Relaxed structures: Pm-3m PbTiO3(110) on Fd-3m Ge(110)

1 cell of PbTiO3(110) on 1 of Ge(110), with [001] along [1-10]; the film is strained by +1.8% and +1.8% in the plane and −1.1% along its normal. The learned potential PET-MAD placed the film on the substrate, for up to three pairs of terminations. DFT then relaxed up to 6 Å on each side of the interface, with the rest of the substrate held and the rest of the film rigid, and the same atoms of each slab alone.

The interface (22 Ge, 2 H, 21 O, 7 Pb and 7 Ti atoms), relaxed in r2SCAN+rVV10:
59
Lattice="4.0008 0 0 0 5.658 0 0 0 56" pbc="T T F"
H 0.011 1.942 7.005
H 2.002 5.136 7.001
Ge 0.004 2.852 8.247
Ge 2.004 4.229 8.246
Ge 2.004 0.001 10.218
Ge 0.004 1.418 10.218
Ge 0.002 2.829 12.22
Ge 2.003 4.246 12.22
Ge 2 0 14.221
Ge 0 1.415 14.221
Ge 0 2.829 16.221
Ge 2 4.244 16.221
Ge 2 0 18.222
Ge 0 1.415 18.222
Ge 0 2.829 20.222
Ge 2 4.244 20.222
Ge 2 0 22.223
Ge 0 1.415 22.223
Ge 0.005 2.829 24.233
Ge 2.006 4.245 24.221
Ge 0.011 1.391 26.222
Ge 2.01 5.637 26.235
Ge 0.006 2.93 28.144
Ge 2.015 4.367 28.318
O 3.991 1.984 29.762
Pb 2.103 0.316 30.749
Ti 0.172 3.098 31.288
O 1.992 3.308 31.26
O 3.992 4.883 32.131
O 0.017 1.917 32.626
Ti 0.144 0.191 33.784
O 1.985 0.329 33.854
Pb 2.12 2.911 33.907
O 0.016 4.462 35.084
O 4 1.64 35.235
Pb 2.044 0.233 36.555
Ti 0.043 3.062 36.555
O 2.044 3.062 36.555
O 0.043 1.647 37.929
O 0.043 4.476 37.929
Ti 0.043 0.233 39.302
O 2.044 0.233 39.302
Pb 2.044 3.062 39.302
O 0.043 1.647 40.676
O 0.043 4.476 40.676
Pb 2.044 0.233 42.049
Ti 0.043 3.062 42.049
O 2.044 3.062 42.049
O 0.043 1.647 43.423
O 0.043 4.476 43.423
Pb 2.132 2.775 44.646
O 2.016 0.282 44.722
Ti 0.184 0.09 44.866
O 0.033 1.725 46.061
O 0.048 4.638 46.35
Ti 0.115 3.021 47.289
O 2.05 2.964 47.449
Pb 2.087 1.012 48.599
O 0.057 2.135 48.97

The strained slab of Pm-3m PbTiO3(110) alone (21 O, 7 Pb and 7 Ti atoms), relaxed in r2SCAN+rVV10:
35
Lattice="4.0008 0 0 0 5.658 0 0 0 33.6" pbc="T T F"
O 0.067 2.044 7.243
Pb 2.008 0.937 7.813
O 2.071 3.082 8.674
Ti 3.99 3.112 8.781
O 0.082 4.804 9.668
O 0.088 1.869 10.068
Ti 3.954 0.171 11.213
O 2.11 0.382 11.329
Pb 1.989 2.878 11.434
O 0.081 4.519 12.598
O 0.093 1.714 12.701
Pb 2.056 0.259 14.036
Ti 0.056 3.088 14.036
O 2.056 3.088 14.036
O 0.056 1.673 15.409
O 0.056 4.502 15.409
Ti 0.056 0.259 16.783
O 2.056 0.259 16.783
Pb 2.056 3.088 16.783
O 0.056 1.673 18.156
O 0.056 4.502 18.156
Pb 2.056 0.259 19.53
Ti 0.056 3.088 19.53
O 2.056 3.088 19.53
O 0.056 1.673 20.903
O 0.056 4.502 20.903
Pb 2.144 2.801 22.126
O 2.028 0.308 22.203
Ti 0.196 0.117 22.347
O 0.045 1.751 23.541
O 0.06 4.664 23.83
Ti 0.127 3.047 24.769
O 2.063 2.99 24.929
Pb 2.099 1.038 26.079
O 0.069 2.162 26.451
